Relaxed surfaces of MnGaGe (P4/nmm)

Miller indices refer to the conventional cell with roughly a = 4.0 Å, c = 6.0 Å. A slab's termination, or an adsorbate's site, needn't be the most stable one. Unless it was free, the lattice is the bulk crystal's, which may come from another functional.

A (100) slab (6 Ga, 6 Ge and 6 Mn atoms), relaxed in r2SCAN:
18
Lattice="4.0551 0 0 0 5.9045 0 0 0 24.4178" pbc="T T F"
Mn 3.041 5.836 7.078
Ge 1.014 1.519 7.161
Ga 1.014 4.053 7.239
Ga 3.041 1.753 9.073
Ge 3.041 4.221 9.144
Mn 1.014 5.871 9.227
Ge 1.014 1.632 11.224
Mn 3.041 5.902 11.157
Ga 1.014 4.125 11.252
Ga 3.041 1.779 13.166
Ge 3.041 4.272 13.194
Mn 1.014 0.002 13.261
Mn 3.041 0.033 15.192
Ge 1.014 1.684 15.273
Ga 1.014 4.151 15.345
Ga 3.041 1.851 17.179
Mn 1.014 0.069 17.34
Ge 3.041 4.386 17.257
